Relaxed structures: GaAs0.5Sb0.5/In0.25Al0.75As on In0.15Ga0.85As(001)

Each layer is strained to the substrate's lattice, and an alloy is one quasirandom cell.

Bulk In0.25Al0.75As, strained in its (001) plane (12 Al, 16 As and 4 In atoms), relaxed in r2SCAN+rVV10:
32
Lattice="8.0836 0 0 0 8.0836 0 0 0 11.632" pbc="T T T"
Al 4.089 4.059 0.702
Al 8.034 4.063 0.7
Al 4.096 8.065 0.703
In 8.028 8.062 0.701
As 2.017 4.043 2.002
As 2.118 0 2.091
As 6.062 4.055 2.204
As 5.962 8.076 2.294
In 2.033 2.044 3.663
Al 6.048 2.04 3.666
In 2.034 6.04 3.663
Al 6.049 6.048 3.659
As 4.138 2.03 5.198
As 7.987 2.022 5.176
As 4.151 6.053 5.177
As 7.976 6.062 5.155
Al 4.082 4.054 6.568
Al 8.036 4.055 6.566
Al 4.085 8.07 6.572
Al 8.04 8.071 6.568
As 2.028 4.138 7.889
As 2.022 7.988 7.912
As 6.063 0 8.041
As 6.048 4.041 8.019
In 2.045 2.033 9.427
Al 6.045 2.034 9.429
Al 2.041 6.048 9.42
Al 6.049 6.049 9.428
As 8.077 5.964 10.79
As 7.977 2.119 10.88
As 4.057 6.062 10.879
As 4.156 2.019 10.969

A superlattice of the two layers (17 Al, 38 As, 24 Ga, 7 In and 10 Sb atoms), relaxed in r2SCAN:
96
Lattice="8.0836 0 0 0 8.0836 0 0 0 35.5149" pbc="T T T"
Ga 8.045 0.027 0.844
Ga 7.977 4.011 0.784
Ga 4.075 0.004 0.887
Ga 4.157 4.042 0.865
As 2.001 0.025 2.252
As 6.079 0.014 2.315
Sb 1.999 4.028 2.309
As 6.095 4.023 2.333
Ga 6.131 6.067 3.692
Ga 2.018 1.91 3.825
Ga 6.074 2.01 3.757
Ga 1.93 6.185 3.754
As 4.07 1.968 5.204
As 8.064 1.984 5.207
As 8.052 6.105 5.2
Sb 4.053 6.091 5.256
Ga 0.001 4.045 6.556
Ga 8.007 0.004 6.669
Ga 4.035 3.908 6.673
Ga 4.148 0.11 6.79
As 6.117 0.049 8.219
Sb 1.98 3.995 8.241
Sb 6.097 4.012 8.229
Sb 1.996 0.037 8.253
Ga 6.07 6.185 9.673
Ga 6.167 1.915 9.794
Ga 2.028 6.056 9.797
Ga 1.898 2.016 9.921
Sb 4.07 1.974 11.352
As 8.035 1.967 11.371
Sb 4.088 6.117 11.351
Sb 8.05 6.09 11.35
Ga 7.977 3.93 12.807
Ga 0.003 0.087 12.942
Ga 4.171 4.043 12.881
Ga 4.032 0.007 13.051
Sb 2.016 4.016 14.323
As 1.983 0.041 14.434
As 6.095 0.03 14.393
As 6.091 4.002 14.352
Ga 6.147 6.045 15.722
Ga 6.057 2.028 15.838
Ga 1.923 6.125 15.838
Ga 2.044 1.976 15.945
As 4.09 2.007 17.346
As 8.052 2.103 17.259
As 8.035 5.977 17.257
Sb 4.08 6.075 17.304
In 8.012 0.003 18.782
Al 4.081 3.949 18.838
Al 8.039 4.033 18.755
Al 4.11 0.092 18.866
As 1.996 4.023 20.112
As 2.096 0.019 20.203
As 6.082 4.018 20.302
As 5.985 0.027 20.431
In 2.006 2.044 21.802
Al 6.067 2.048 21.82
In 2.035 6.04 21.76
Al 6.05 6.039 21.75
As 4.131 2.035 23.321
As 7.985 2.027 23.34
As 4.154 6.05 23.28
As 7.974 6.06 23.262
Al 4.08 4.059 24.692
Al 8.036 4.069 24.703
Al 4.085 8.067 24.69
Al 8.038 8.06 24.7
As 2.029 4.144 26.022
As 2.023 7.986 26.042
As 6.044 4.047 26.152
As 6.058 8.082 26.171
In 2.043 2.036 27.562
Al 6.044 2.036 27.564
Al 2.04 6.049 27.555
Al 6.046 6.052 27.565
As 8.076 5.966 28.928
As 7.974 2.121 29.023
As 4.054 6.062 29.011
As 4.155 2.022 29.109
Al 4.087 4.067 30.475
Al 8.029 4.067 30.478
Al 4.087 8.06 30.469
In 8.035 8.061 30.481
As 2.017 4.053 31.777
As 2.124 8.075 31.88
As 6.054 4.069 31.992
As 5.952 8.063 32.055
Al 6.032 2.025 33.413
In 2.055 2.053 33.438
In 2.037 6.033 33.467
Al 6.044 6.064 33.464
As 7.975 2.005 34.893
As 4.156 2.029 34.982
As 4.148 6.059 34.999
As 7.978 6.074 34.957
